Relaxed structures: amorphous SiO2/HfO2 with an oxide layer of 50% Be and 50% Sc

Each slab has the added oxide between SiO2 below and HfO2 above. Learned potentials melted, quenched and relaxed it. DFT then relaxed only its middle, for up to 12 steps.

A slab (Be4Hf24O106Sc4Si24), relaxed in r2SCAN:
162
Lattice="10.5 0 0 0 10.5 0 0 0 28" pbc="T T F"
O 4.412 6.795 5.171
O 7.144 5.593 5.272
O 6.762 8.245 5.311
O 9.366 8.758 5.319
O 7.743 0.365 5.505
O 1.712 7.989 5.501
O 1.966 5.513 5.707
Si 6.051 6.814 5.686
O 9.973 4.476 5.753
Si 2.872 6.86 5.892
Si 7.913 9.271 5.9
O 7.751 3.126 6.05
Si 8.308 4.665 6.076
Si 0.274 8.526 6.139
O 5.55 1.588 6.181
Si 7.18 1.645 6.38
Si 0.908 4.649 6.613
O 0.64 10.018 6.63
O 3.124 0.401 6.731
O 1.903 3.441 7.136
Si 4.538 0.977 7.299
O 5.881 6.712 7.298
O 10.245 7.582 7.339
O 8.402 5.485 7.473
O 3.268 7.054 7.469
O 7.734 9.245 7.548
Si 1.796 0.036 7.601
O 4.245 4.676 7.674
O 7.498 1.3 7.958
O 0.429 5.288 8.045
Si 3.195 3.532 8.148
Si 4.544 6.226 8.056
Si 9.655 6.299 8.124
O 5.365 10.351 8.149
O 4.045 2.17 8.256
O 1.057 1.199 8.496
Si 6.973 10.341 8.507
O 2.264 9.379 8.647
O 2.566 4.125 9.543
O 4.677 6.356 9.641
O 9.213 6.603 9.572
Si 1.203 1.158 10.142
O 7.173 10.216 10.13
Si 2.784 9.39 10.177
O 4.303 8.834 10.297
O 6.881 7.485 10.365
O 0.058 0.13 10.642
O 2.644 0.47 10.573
Si 5.245 7.524 10.576
Si 8.427 7.156 10.816
O 1.092 2.564 10.914
Si 2.083 3.85 11.076
O 1.663 8.594 11.111
O 9.348 8.415 11.205
Si 0.192 9.254 11.491
O 3.538 3.456 11.723
Si 7.036 10.352 11.794
O 8.557 5.946 11.887
O 1.299 4.92 12.106
O 4.981 7.235 12.127
O 5.739 0.675 12.219
O 8.386 0.485 12.464
O 6.207 4.101 12.523
O 6.945 8.876 12.58
Be 9.756 5.2 12.735
Si 4.613 3.867 12.834
Be 7.49 5.155 12.8
O 0.109 9.556 13.074
Si 6.098 7.674 13.243
O 8.844 4.034 13.345
Si 9.522 0.149 13.626
O 3.973 5.178 13.589
Be 5.204 0.919 13.651
O 6.821 6.306 13.706
O 10.355 1.521 13.805
O 4.716 2.658 13.918
Hf 2.042 5.758 14.028
O 10.412 6.075 13.983
Sc 6.991 2.826 14.121
O 3.842 0.511 14.419
O 5.23 8.016 14.558
O 2.289 7.589 14.733
O 6.399 1.007 14.759
Sc 3.571 9.135 14.797
Hf 10.163 3.133 14.859
O 1.544 4.066 14.894
O 8.834 10.199 15.002
Be 3.921 1.901 15.098
Sc 5.252 5.787 15.15
O 6.343 4.159 15.451
Si 9.765 6.212 15.497
O 8.408 2.423 15.67
O 8.677 7.353 15.692
O 9.196 4.742 15.873
O 3.16 5.665 16.184
Hf 7.619 0.569 16.318
O 3.636 2.496 16.517
O 0.654 2.577 16.627
O 0.534 6.274 16.581
O 3.682 9.028 16.712
O 0.989 9.115 16.777
Hf 2.23 3.935 16.926
O 5.903 6.274 16.921
Hf 2.171 7.588 17.049
Hf 7.58 3.991 17.166
O 6.59 9.443 17.181
O 6.525 2.056 17.396
Hf 7.569 7.55 17.364
O 9.211 0.504 17.805
O 8.253 5.748 17.994
Hf 4.858 2.445 18.342
Hf 4.886 9.147 18.342
Hf 10.385 2.197 18.439
O 3.655 4.192 18.434
Hf 10.475 9.48 18.386
O 8.811 3.252 18.46
O 9.078 8.036 18.494
Hf 4.857 5.824 18.588
Sc 10.133 6.002 18.588
O 3.651 7.417 18.558
O 4.552 0.543 18.705
O 1.011 4.114 18.721
O 6.179 4.147 18.854
O 1.095 7.54 18.892
O 1.095 0.599 19.019
O 6.213 7.59 19.026
O 5.168 2.345 20.615
O 10.422 2.344 20.591
O 5.167 5.845 20.613
O 10.42 5.843 20.59
O 5.167 9.344 20.614
O 10.42 9.343 20.591
O 2.45 2.337 20.8
O 7.695 2.347 20.798
O 2.449 5.839 20.797
O 7.694 5.844 20.799
O 2.449 9.34 20.8
O 7.692 9.345 20.801
Hf 1.335 0.589 21.078
Hf 6.579 0.595 21.096
Hf 1.335 4.088 21.076
Hf 6.579 4.094 21.096
Hf 1.334 7.59 21.076
Hf 6.579 7.593 21.096
Hf 3.915 2.338 22.198
Hf 9.172 2.344 22.178
Hf 3.914 5.839 22.195
Hf 9.172 5.842 22.178
Hf 3.915 9.338 22.197
Hf 9.171 9.343 22.178
O 10.462 0.593 22.546
O 10.465 4.09 22.546
O 10.464 7.594 22.545
O 2.767 0.588 22.618
O 5.21 0.592 22.57
O 8.024 0.596 22.613
O 2.767 4.089 22.613
O 5.21 4.092 22.572
O 8.025 4.095 22.614
O 2.767 7.588 22.614
O 5.21 7.59 22.571
O 8.025 7.593 22.612

A slab (Be4Hf24O106Sc4Si24), relaxed in r2SCAN:
162
Lattice="10.5 0 0 0 10.5 0 0 0 28" pbc="T T F"
O 4.008 6.889 5.189
O 0.987 2.714 5.327
O 1.86 5.415 5.315
O 1.375 8.033 5.373
O 0.278 0.039 5.52
O 5.607 4.732 5.559
O 6.736 7.254 5.574
O 9.162 8.438 5.727
Si 2.464 6.873 5.786
O 5.872 1.86 5.91
Si 0.933 4.253 5.949
Si 5.41 6.345 5.883
Si 0.179 8.973 6.026
O 9.908 4.815 6.054
Si 1.073 1.298 6.179
O 6.916 9.828 6.173
O 2.594 0.757 6.4
Si 6.163 3.413 6.377
O 7.766 3.491 6.395
Si 7.649 8.38 6.365
Si 6.219 0.589 6.907
Si 8.824 4.387 7.195
O 2.664 7.051 7.406
O 1.383 4.031 7.478
O 5.21 6.527 7.482
O 4.829 0.07 7.603
O 0.377 8.959 7.624
O 0.527 1.597 7.709
Si 3.307 0.58 7.855
O 5.564 3.476 7.877
O 8.032 5.595 7.875
O 7.292 1.156 8.019
O 7.77 8.082 7.975
Si 3.836 6.4 8.333
O 9.531 3.603 8.435
O 3.392 2.081 8.477
Si 0.557 3.048 8.457
O 3.46 4.846 8.456
Si 4.21 3.451 8.741
O 2.446 10.055 8.817
Si 8.024 6.803 8.917
Si 0.987 9.444 9.118
Si 7.467 0.898 9.634
O 8.958 1.388 9.85
O 9.346 6.852 9.8
O 4.151 6.986 9.807
O 6.796 6.512 9.929
O 0.842 2.654 9.993
O 1.09 8.087 9.986
O 6.995 9.936 10.136
O 0.418 0.004 10.237
O 4.712 3.537 10.243
Si 10.345 1.486 10.656
O 6.651 1.884 10.692
Si 5.474 6.811 10.73
Si 0.025 7.226 10.858
O 0.821 5.852 11.258
Be 6.183 9.519 11.313
Si 4.506 4.058 11.717
O 5.606 8.104 11.693
O 5.216 5.585 11.854
O 2.95 4.285 11.959
O 10.033 1.965 12.154
O 9.907 7.946 12.152
Si 6.354 1.778 12.26
Si 1.87 5.432 12.408
O 5.907 0.143 12.514
O 5.233 2.918 12.626
Be 8.984 2.74 12.938
O 2.666 6.669 13.02
O 7.596 1.975 13.284
Sc 4.485 7.139 13.434
O 1.083 4.553 13.536
O 8.902 4.204 13.65
Sc 9.45 8.305 14.019
O 4.585 8.924 14.097
Si 5.85 9.866 14.059
O 7.33 9.235 14.339
Si 10.161 4.763 14.591
Be 1.826 3.638 14.669
O 10.455 6.398 14.806
O 5.437 6.267 14.928
O 10.174 9.708 15.14
O 5.604 0.488 15.166
O 3.184 3.511 15.226
Hf 7.142 5.186 15.168
O 8.094 7.042 15.244
O 6.159 3.42 15.38
O 0.444 3.476 15.364
Sc 7.157 1.736 15.464
Be 7.458 8.416 15.788
O 9.041 4.759 16.07
O 8.758 1.608 16.721
Hf 4.392 3.233 16.683
Hf 9.849 6.804 16.798
O 3.568 1.334 16.874
O 6.262 8.608 16.86
O 8.662 8.67 16.895
O 6.567 5.341 17.041
Sc 5.005 6.81 17.042
O 0.792 1.484 17.101
Hf 10.072 10.242 17.073
O 6.132 1.565 17.257
Hf 10.197 3.235 17.264
O 3.75 5.284 17.302
O 0.669 8.299 17.301
O 3.706 8.41 17.264
Hf 4.787 10.258 17.336
O 0.621 5.255 17.474
Hf 2.23 1.487 18.529
O 3.326 3.183 18.504
O 8.593 3.44 18.51
O 8.63 6.683 18.456
Hf 2.246 4.944 18.64
Hf 2.183 8.641 18.614
Hf 7.466 8.588 18.603
O 8.519 10.38 18.642
Hf 7.495 1.673 18.675
Hf 7.377 5.063 18.817
O 3.35 10.333 18.821
O 0.854 3.243 19.003
O 6.042 6.87 19.015
O 6.01 10.163 18.996
O 0.808 10.257 18.954
O 6.16 3.373 19.097
O 2.015 6.803 19.274
O 4.231 1.55 20.646
O 9.481 1.553 20.634
O 4.231 5.049 20.646
O 9.485 5.055 20.631
O 4.227 8.557 20.646
O 9.481 8.564 20.631
O 1.513 1.554 20.837
O 6.759 1.551 20.84
O 1.513 5.051 20.833
O 6.759 5.054 20.832
O 1.51 8.556 20.839
O 6.757 8.554 20.833
Hf 0.398 3.302 21.116
Hf 5.646 3.302 21.126
Hf 0.4 6.803 21.115
Hf 5.644 6.803 21.126
Hf 0.396 10.306 21.119
Hf 5.642 10.303 21.129
Hf 2.982 1.551 22.232
Hf 8.236 1.552 22.222
Hf 2.982 5.049 22.23
Hf 8.235 5.054 22.216
Hf 2.981 8.553 22.232
Hf 8.234 8.554 22.218
O 4.279 3.299 22.602
O 7.09 3.307 22.647
O 9.53 3.305 22.587
O 1.837 6.8 22.647
O 4.28 6.801 22.602
O 7.091 6.805 22.646
O 9.532 6.806 22.584
O 4.278 10.302 22.607
O 9.53 10.306 22.595
O 1.835 3.303 22.653
O 1.835 10.304 22.653
O 7.089 10.301 22.651

A slab (Be4Hf24O106Sc4Si24), relaxed in r2SCAN:
162
Lattice="10.5 0 0 0 10.5 0 0 0 28" pbc="T T F"
O 7.545 0.778 5.116
O 10.329 0.141 5.232
O 1.851 8.677 5.344
O 4.796 1.503 5.46
O 2.276 0.732 5.61
O 6.737 3.185 5.628
O 2.401 5.958 5.562
Si 8.825 0.057 5.845
O 4.416 7.71 5.845
O 8.548 8.969 5.84
Si 6.364 1.635 5.873
Si 1.202 10.078 5.938
O 6.147 5.694 6.04
Si 2.773 7.508 5.998
O 2.776 3.269 6.12
Si 3.366 1.736 6.227
Si 2.027 4.667 6.53
O 0.393 4.509 6.576
Si 6.69 4.343 6.741
O 9.346 6.672 6.781
Si 5.548 6.995 6.802
Si 8.456 7.984 7.106
O 8.212 4.478 7.284
O 6.854 7.806 7.314
O 8.913 0.657 7.377
Si 9.656 5.201 7.392
O 6.475 1.238 7.456
O 0.888 9.844 7.528
O 2.497 7.604 7.597
O 3.584 1.217 7.743
O 5.593 3.934 7.883
O 2.55 5.073 8.018
O 4.798 6.534 8.162
Si 7.773 1.135 8.439
O 9.142 8.653 8.41
Si 3.217 6.475 8.508
Si 0.05 9.358 8.83
O 10.115 5.268 8.939
O 7.648 2.64 9.101
Si 3.584 1.797 9.287
Si 6.122 3.207 9.293
O 7.596 0.178 9.714
O 5.133 1.989 9.662
O 2.82 3.207 9.685
O 10.134 0.106 9.817
O 0.889 8.386 9.906
O 3.191 6.073 10.051
O 2.979 0.67 10.253
Si 2.635 4.596 10.539
Si 10.085 5.03 10.518
O 5.97 4.184 10.568
Si 8.813 0.022 10.792
O 9.5 3.586 10.906
O 1.133 4.929 11.024
O 9.2 6.252 11.103
O 8.605 9.038 11.389
Si 1.303 8.389 11.538
Si 2.835 0.355 11.831
O 8.857 1.235 11.883
O 3.577 4.45 11.87
Si 5.212 4.07 12.019
O 2.597 7.58 11.989
Si 9.046 7.605 12.04
O 1.509 9.951 11.951
Si 9.204 2.798 12.296
O 0.085 7.856 12.484
O 4.167 10.197 12.456
O 2.608 1.626 12.836
O 5.294 2.711 12.827
O 5.653 5.425 12.799
O 8.039 3.658 13.017
Sc 3.702 6.416 13.087
O 7.969 7.212 13.145
O 10.495 2.838 13.302
Be 4.869 9.254 13.422
Hf 7.502 5.353 13.874
Sc 4.615 1.292 14.035
O 4.777 7.831 13.981
Hf 1.219 1.521 14.347
O 5.688 10.123 14.429
O 2.572 5.493 14.563
O 0.464 10.245 14.619
O 9.374 5.588 14.801
Sc 0.635 4.629 14.959
O 6.293 4.695 15.288
O 2.93 0.993 15.396
O 1.925 7.975 15.439
Be 8.922 6.962 15.472
Sc 5.919 8.525 15.586
Si 0.626 8.959 15.579
O 5.564 2.058 15.733
O 9.796 8.136 15.747
O 0.929 2.871 15.799
Be 5.436 3.578 15.826
O 7.343 7.035 15.763
Hf 2.759 6.451 16.365
O 4.67 7.134 16.767
O 1.216 5.225 16.892
O 7.348 9.804 16.869
O 4.638 4.392 16.956
O 4.536 9.725 17.036
Hf 6.356 5.776 17.145
O 1.042 9.665 17.056
O 8.06 4.834 17.228
Hf 2.713 0.494 17.349
Hf 6.005 0.775 17.299
O 4.17 1.626 18.08
O 9.594 2.33 18.174
O 1.396 1.653 18.288
Hf 0.919 3.72 18.302
O 2.58 7.412 18.291
O 6.584 2.329 18.385
Be 10.414 1.092 18.494
O 6.438 7.518 18.477
O 9.617 7.688 18.561
Hf 4.474 8.444 18.6
Hf 7.968 8.835 18.562
Hf 4.609 3.446 18.717
Hf 8.172 3.594 18.676
Hf 0.861 8.498 18.74
O 2.765 4.299 19.051
O 6.19 4.792 19.111
O 2.818 9.818 19.105
O 6.184 10.032 19.144
O 9.879 10.229 19.092
O 9.909 4.692 19.186
O 1.023 3.54 20.777
O 4.524 3.54 20.774
O 8.027 3.542 20.772
O 1.016 8.791 20.769
O 4.525 8.79 20.769
O 8.035 8.792 20.769
O 1.023 0.818 20.963
O 4.525 0.815 20.965
O 8.026 0.818 20.96
O 1.022 6.066 20.965
O 4.523 6.065 20.966
O 8.024 6.067 20.961
Hf 9.772 4.949 21.257
Hf 2.771 4.95 21.259
Hf 6.274 4.951 21.256
Hf 2.772 10.204 21.252
Hf 6.277 10.203 21.251
Hf 9.774 10.199 21.254
Hf 1.023 2.284 22.359
Hf 4.525 2.287 22.356
Hf 8.026 2.285 22.354
Hf 1.021 7.538 22.353
Hf 4.524 7.537 22.353
Hf 8.026 7.537 22.352
O 2.774 3.58 22.732
O 6.276 3.579 22.727
O 9.77 3.577 22.73
O 2.77 8.83 22.721
O 6.277 8.83 22.721
O 9.775 8.829 22.732
O 2.774 1.138 22.78
O 6.275 1.138 22.779
O 9.774 1.134 22.782
O 2.772 6.391 22.781
O 6.274 6.389 22.779
O 9.771 6.386 22.781

A slab (Be4Hf24O106Sc4Si24), relaxed in r2SCAN:
162
Lattice="10.5 0 0 0 10.5 0 0 0 28" pbc="T T F"
O 3.939 5.173 5.217
O 6.318 6.711 5.194
O 1.421 1.264 5.448
O 8.316 8.392 5.373
O 9.181 1.003 5.514
O 1.202 4.577 5.513
O 3.978 0.631 5.649
O 0.269 9.429 5.649
O 8.992 4.563 5.711
O 10.44 6.802 5.72
O 5.67 9.144 5.681
O 6.534 1.057 5.873
Si 5.37 5.598 5.886
Si 0.126 0.5 6.032
O 6.305 4.277 6.042
Si 6.825 8.054 5.956
Si 2.709 4.539 6.105
Si 9.786 8.22 6.079
Si 10.389 5.257 6.193
Si 5.329 0.082 6.323
Si 2.78 1.459 6.317
O 3.137 3.019 6.402
Si 7.97 1.132 6.596
Si 7.769 4.099 6.701
O 8.038 2.604 7.231
O 4.993 6.322 7.287
O 2.613 5.385 7.489
O 0.086 0.824 7.644
O 7.034 8.044 7.584
O 9.595 8.329 7.695
O 8.042 10.459 7.708
O 2.591 0.856 7.818
O 10.423 5.112 7.828
O 5.168 0.045 7.946
O 7.86 4.992 8.05
Si 3.793 6.082 8.33
Si 8.206 8.943 8.273
O 3.164 7.633 8.419
Si 1.27 0.757 8.745
Si 9.235 4.966 8.92
O 1.304 9.71 9.217
Si 2.308 8.462 9.51
Si 4.76 10.488 9.501
O 9.129 3.52 9.829
O 4.26 5.665 9.787
O 1.172 1.883 9.851
O 9.599 6.125 9.942
O 8.329 9.102 9.864
O 3.605 9.409 10.131
O 6.056 10.127 10.337
O 1.544 7.46 10.43
O 4.025 1.137 10.453
Be 0.437 6.455 10.612
O 5.483 3.619 10.804
O 8.101 1.131 10.908
Si 7.566 10.08 10.928
Si 8.816 2.603 11.148
Si 5.138 5.169 11.052
Si 1.201 1.845 11.475
O 6.427 6.01 11.533
Si 3.48 10.491 11.728
O 1.895 0.412 11.891
O 10.195 2.134 11.94
Sc 4.163 2.837 11.988
O 2.136 3.046 12.026
O 0.672 5.757 12.023
O 8.006 3.51 12.241
Be 7.516 5.043 12.333
O 7.497 9.265 12.32
O 4.096 5.034 12.363
O 3.854 9.083 12.491
O 8.594 6.19 12.618
O 4.284 0.992 12.822
Si 10.123 6.387 13.09
Sc 7.151 7.509 13.094
Sc 1.701 4.543 13.486
O 10.35 7.95 13.474
Be 7.61 3.413 13.886
O 6.706 4.781 13.853
O 5.196 7.248 13.909
Si 4.33 8.633 13.964
O 4.103 3.195 14.223
Hf 4.827 5.124 14.325
O 0.01 5.448 14.326
O 6.764 2.055 14.424
Hf 4.974 1.275 14.719
O 5.218 9.751 14.738
O 2.828 5.71 14.77
O 2.925 8.397 14.802
O 8.81 10.483 14.785
O 8.837 3.412 14.914
O 1.134 3.407 15.029
O 8.122 7.43 15.031
Hf 9.696 8.856 15.096
Be 10.179 4.215 15.258
O 2.858 0.508 15.498
Hf 8.397 1.652 15.757
Si 2.611 9.499 15.985
Sc 2.457 2.515 16.235
O 1.036 9.245 16.408
O 4.8 5.532 16.478
O 10.17 1.664 16.586
O 4.594 2.026 16.585
Hf 2.94 6.312 16.632
O 9.918 5.247 16.706
Hf 8.311 6.535 16.868
O 9.261 8.37 17.025
O 3.575 8.72 17.117
O 7.236 1.42 17.405
O 2.202 4.62 17.366
O 7.366 4.891 17.583
O 6.659 7.434 17.797
O 2.09 1.79 18.001
O 1.555 7.02 17.983
Hf 5.539 1.71 18.274
Hf 5.678 5.267 18.344
Hf 0.227 8.51 18.325
Hf 0.249 1.646 18.416
Hf 0.495 5.173 18.35
Hf 5.165 8.537 18.381
O 4.863 3.514 18.883
O 10.033 3.459 18.933
O 4.32 6.821 18.906
O 9.662 6.796 18.896
O 10.028 10.325 18.931
O 4.795 10.448 18.883
O 0.539 5.156 20.55
O 0.538 1.647 20.552
O 5.789 1.648 20.554
O 5.789 5.153 20.554
O 0.541 8.654 20.551
O 5.79 8.654 20.554
O 3.262 1.657 20.748
O 8.511 1.658 20.747
O 3.262 5.156 20.748
O 8.51 5.157 20.746
O 3.262 8.656 20.747
O 8.513 8.655 20.747
Hf 4.376 3.407 21.04
Hf 9.625 3.408 21.037
Hf 4.377 6.908 21.037
Hf 9.627 6.907 21.035
Hf 4.377 10.406 21.037
Hf 9.627 10.407 21.035
Hf 1.791 1.654 22.136
Hf 7.042 1.654 22.138
Hf 1.79 5.155 22.136
Hf 7.042 5.156 22.138
Hf 1.791 8.655 22.136
Hf 7.043 8.655 22.137
O 0.499 3.408 22.506
O 5.748 3.405 22.512
O 0.498 6.908 22.508
O 5.748 6.91 22.51
O 0.498 10.406 22.508
O 5.749 10.407 22.51
O 2.939 3.405 22.564
O 8.19 3.407 22.564
O 2.939 6.905 22.562
O 8.19 6.904 22.562
O 2.939 10.406 22.561
O 8.19 10.405 22.56

A slab (Be4Hf24O106Sc4Si24), relaxed in r2SCAN:
162
Lattice="10.5 0 0 0 10.5 0 0 0 28" pbc="T T F"
O 1.486 5.811 5.038
O 1.448 0.438 5.332
O 2.027 2.975 5.294
O 0.643 8.482 5.394
O 9.312 0.175 5.713
O 3.98 1.221 5.709
O 10.128 4.132 5.791
Si 1.259 4.335 5.751
O 6.756 0.891 5.875
Si 1.515 7.2 5.947
Si 2.407 1.551 6.028
O 5.111 9.277 5.956
Si 0.287 9.986 5.954
O 3.102 7.544 6.161
Si 5.26 0.381 6.28
Si 8.188 0.898 6.687
Si 4.492 8.036 6.839
O 8.543 2.497 7.014
Si 9.067 4.085 7.046
O 7.865 5.227 6.968
O 5.612 6.841 7.034
O 1.867 4.511 7.254
O 0.76 6.857 7.353
O 0.387 9.993 7.577
O 2.063 1.444 7.658
Si 6.961 6.324 7.833
O 5.217 0.581 7.881
O 8.077 10.421 8.032
Si 0.943 5.465 8.174
O 10.018 4.666 8.297
O 7.754 7.709 8.266
O 4.125 8.691 8.296
Si 0.948 0.635 8.578
Si 7.718 9.168 8.985
Si 4.861 9.972 8.989
O 10.349 1.664 9.148
O 6.587 5.425 9.098
O 6.243 9.374 9.592
O 8.217 3.183 9.667
O 1.429 5.545 9.703
O 1.536 10.215 9.782
Si 7.216 4.378 10.142
O 4.175 0.248 10.246
O 8.762 9.27 10.209
Si 9.538 2.461 10.304
O 5.907 3.711 10.743
O 0.031 3.537 10.992
Si 0.915 4.938 11.14
O 7.987 5.22 11.232
O 8.951 1.306 11.357
Si 1.58 9.969 11.392
Si 9.079 10.134 11.529
Si 3.869 0.959 11.7
O 3.988 2.573 11.769
O 10.38 6.041 11.777
O 0.086 9.821 11.932
O 2.278 0.788 11.997
O 2.441 8.733 12.021
O 2.137 4.742 12.109
Si 5.192 3.536 12.15
Si 8.952 5.683 12.414
O 8.1 9.816 12.764
O 4.779 0.391 12.879
O 4.695 4.945 12.874
Be 3.16 5.497 12.876
O 6.329 2.841 13.156
O 8.108 6.847 13.158
O 8.991 4.586 13.64
Si 2.46 8.243 13.598
O 3.118 6.78 13.689
Sc 7.82 1.08 13.788
Be 5.471 5.903 13.966
O 0.969 8.358 14.186
Be 7.969 5.574 14.447
O 5.635 7.369 14.444
Sc 7.438 8.382 14.353
O 9.73 1.198 14.493
O 6.464 4.913 14.682
O 3.457 9.106 14.668
Sc 4.744 0.405 14.828
Si 6.217 3.286 14.792
O 6.616 10.254 14.794
Sc 10.466 3.822 15.143
O 4.882 2.498 15.249
O 0.611 5.605 15.198
O 7.546 2.531 15.345
Be 4.437 7.931 15.275
O 8.483 6.513 15.542
O 9.166 9.295 15.524
Hf 0.014 7.359 15.609
Si 10.065 0.193 15.703
O 1.609 2.934 15.674
O 1.031 0.005 16.388
O 4.244 8.073 16.821
O 3.831 0.635 16.89
Hf 2.951 2.596 17.033
O 9.479 4.016 17.003
O 1.489 7.755 16.958
O 9.296 0.823 17.066
O 6.889 7.819 17.122
O 3.986 4.206 17.168
O 6.758 0.708 17.284
O 6.871 4.298 17.252
Hf 2.669 9.364 17.265
Hf 7.823 2.511 17.519
Hf 7.973 6.048 17.525
O 9.486 7.644 17.511
Hf 7.854 9.508 17.626
O 1.245 2.393 18.36
Hf 5.244 7.695 18.625
Hf 0.122 0.669 18.71
Hf 5.24 0.744 18.691
Hf 0.105 4.123 18.713
Hf 5.247 4.37 18.667
O 1.265 5.678 18.681
Hf 0.474 7.467 18.786
O 1.272 9.493 18.836
O 6.372 2.507 18.927
O 6.489 6.088 18.897
O 3.85 9.447 19.023
O 6.385 9.448 19.01
O 3.869 2.335 19.065
O 9.19 2.408 19.127
O 9.208 5.768 19.142
O 9.132 9.704 19.14
O 4.035 6.061 19.184
O 5.069 0.7 20.786
O 10.316 0.71 20.774
O 5.073 4.203 20.784
O 10.318 4.207 20.778
O 5.073 7.695 20.789
O 10.32 7.704 20.778
O 2.542 0.695 20.97
O 7.788 0.71 20.978
O 2.543 4.195 20.972
O 7.791 4.212 20.983
O 2.547 7.694 20.977
O 7.791 7.707 20.981
Hf 3.659 2.447 21.263
Hf 8.904 2.459 21.263
Hf 3.661 5.943 21.267
Hf 8.906 5.959 21.267
Hf 3.659 9.446 21.268
Hf 8.904 9.459 21.261
Hf 1.069 0.698 22.358
Hf 6.32 0.705 22.372
Hf 1.07 4.195 22.361
Hf 6.32 4.205 22.373
Hf 1.071 7.696 22.362
Hf 6.322 7.702 22.376
O 5.026 2.455 22.74
O 10.276 2.455 22.734
O 5.023 5.947 22.749
O 10.274 5.953 22.74
O 5.023 9.452 22.747
O 10.273 9.459 22.732
O 2.218 2.444 22.785
O 7.469 2.456 22.794
O 2.215 5.942 22.786
O 7.468 5.959 22.799
O 2.214 9.445 22.785
O 7.466 9.456 22.791

A slab (Be4Hf24O106Sc4Si24), relaxed in r2SCAN:
162
Lattice="10.5 0 0 0 10.5 0 0 0 28" pbc="T T F"
O 3.78 10.468 5.21
O 1.109 0.936 5.289
O 9.047 0.356 5.5
O 6.567 9.819 5.469
O 8.426 7.992 5.627
Si 2.573 0.771 5.97
Si 8.095 9.594 6.001
Si 10.237 1.318 6.124
O 10.096 2.97 6.134
O 6.473 6.124 6.126
Si 5.128 10.182 6.134
O 3.135 2.263 6.308
O 8.878 5.301 6.373
Si 7.968 6.648 6.483
O 5.051 3.951 6.654
O 5.435 1.147 6.816
O 4.681 8.892 7.02
Si 4.541 2.48 7.104
Si 9.962 4.317 7.096
Si 5.628 5.337 7.277
O 0.673 5.413 7.376
O 2.347 10.496 7.405
O 8.275 9.634 7.614
O 10.433 0.871 7.679
O 2.32 7.533 7.794
O 4.578 6.407 7.884
Si 3.906 7.888 8.033
O 7.896 7.128 8.052
Si 0.96 6.769 8.27
O 10.276 7.886 8.258
Si 1.273 0.52 8.51
O 9.624 3.639 8.543
O 6.603 4.826 8.475
Si 8.754 8.41 8.566
O 4.354 2.448 8.711
O 1.781 1.996 8.968
O 2.819 4.386 9.521
Si 3.054 2.748 9.651
O 4.06 8.062 9.673
O 1.123 6.503 9.822
O 1.216 10.039 9.758
Si 6.859 5.012 10.079
O 8.379 8.669 10.108
Si 9.659 3.58 10.17
O 8.282 4.36 10.484
Si 1.86 5.245 10.47
O 6.848 6.588 10.484
O 0.55 4.346 10.845
O 9.914 2.22 10.948
O 5.689 4.339 11.043
O 2.941 2.386 11.203
Si 7.853 7.61 11.226
Si 3.631 7.672 11.19
Si 1.294 9.55 11.292
O 2.834 6.156 11.497
O 0.194 8.501 11.587
O 2.75 8.931 11.658
O 9.028 6.739 11.929
Sc 1.116 2.443 12.071
Be 10.437 7.23 12.23
O 1.016 0.294 12.324
O 4.782 7.432 12.28
O 7.144 8.395 12.485
Si 5.994 4.261 12.655
O 7.36 5.022 12.919
O 6.288 2.707 13.129
O 1.595 4.079 13.2
Si 5.851 7.937 13.399
O 0.5 6.546 13.48
Sc 2.868 5.553 13.646
O 4.844 4.9 13.717
Sc 8.715 5.987 13.846
Si 0.414 0.17 13.897
O 9.364 10.33 14.148
O 0.665 1.758 14.183
O 5.205 9.199 14.218
O 6.393 6.892 14.527
O 2.921 7.489 14.525
O 1.243 9.427 14.562
Si 6.479 2.566 14.715
Be 8.646 9.169 14.777
Sc 0.906 3.621 14.989
O 9.515 4.514 15.033
Be 5.673 5.498 15.041
O 9.159 7.712 15.068
O 5.255 1.659 15.234
O 3.027 3.309 15.31
Hf 0.927 7.314 15.255
O 6.58 4.089 15.375
O 7.777 1.953 15.464
O 1.963 5.473 15.521
Hf 3.223 9.204 15.504
Be 5.988 9.424 15.537
O 2.934 0.66 15.595
Si 3.771 1.972 15.799
O 7.501 9.527 15.811
O 4.97 5.702 16.549
Hf 8.318 3.873 16.561
O 4.925 9.316 16.667
O 10.395 6.407 16.825
Hf 8.494 0.604 16.939
O 9.739 2.296 16.878
O 1.896 8.614 16.969
O 9.747 9.468 17.017
Hf 3.277 4.63 17.066
Hf 8.732 7.601 17.185
O 4.054 2.556 17.308
O 7.744 5.752 17.342
O 1.418 3.83 17.623
O 6.864 0.532 18.04
O 7.238 3.144 18.039
O 2.507 6.042 18.233
O 1.653 0.731 18.297
O 7.097 7.959 18.319
Hf 5.883 6.082 18.386
Hf 0.719 9.533 18.408
Hf 0.442 2.287 18.514
Hf 0.626 5.667 18.502
Hf 5.627 9.392 18.524
Hf 5.609 2.28 18.573
O 9.645 0.615 18.928
O 4.756 4.308 18.924
O 10.006 7.612 18.928
O 9.832 4.122 19.017
O 4.674 7.6 18.986
O 4.563 0.553 19.086
O 0.544 2.384 20.626
O 5.797 2.385 20.632
O 0.547 5.88 20.625
O 5.796 5.886 20.633
O 0.546 9.382 20.626
O 5.8 9.382 20.631
O 3.272 2.387 20.828
O 8.517 2.386 20.82
O 3.27 5.888 20.827
O 8.52 5.888 20.819
O 3.269 9.389 20.828
O 8.521 9.385 20.82
Hf 4.385 0.637 21.12
Hf 9.634 0.637 21.108
Hf 4.386 4.139 21.117
Hf 9.634 4.136 21.106
Hf 4.383 7.639 21.119
Hf 9.636 7.636 21.107
Hf 1.798 2.386 22.213
Hf 7.051 2.384 22.214
Hf 1.798 5.884 22.213
Hf 7.053 5.886 22.214
Hf 1.796 9.385 22.214
Hf 7.053 9.383 22.214
O 0.505 0.636 22.581
O 2.945 0.637 22.643
O 5.759 0.635 22.589
O 8.2 0.635 22.636
O 0.504 4.137 22.581
O 2.946 4.137 22.641
O 5.758 4.139 22.589
O 8.199 4.136 22.633
O 0.504 7.636 22.581
O 2.944 7.637 22.642
O 5.758 7.641 22.588
O 8.201 7.635 22.637
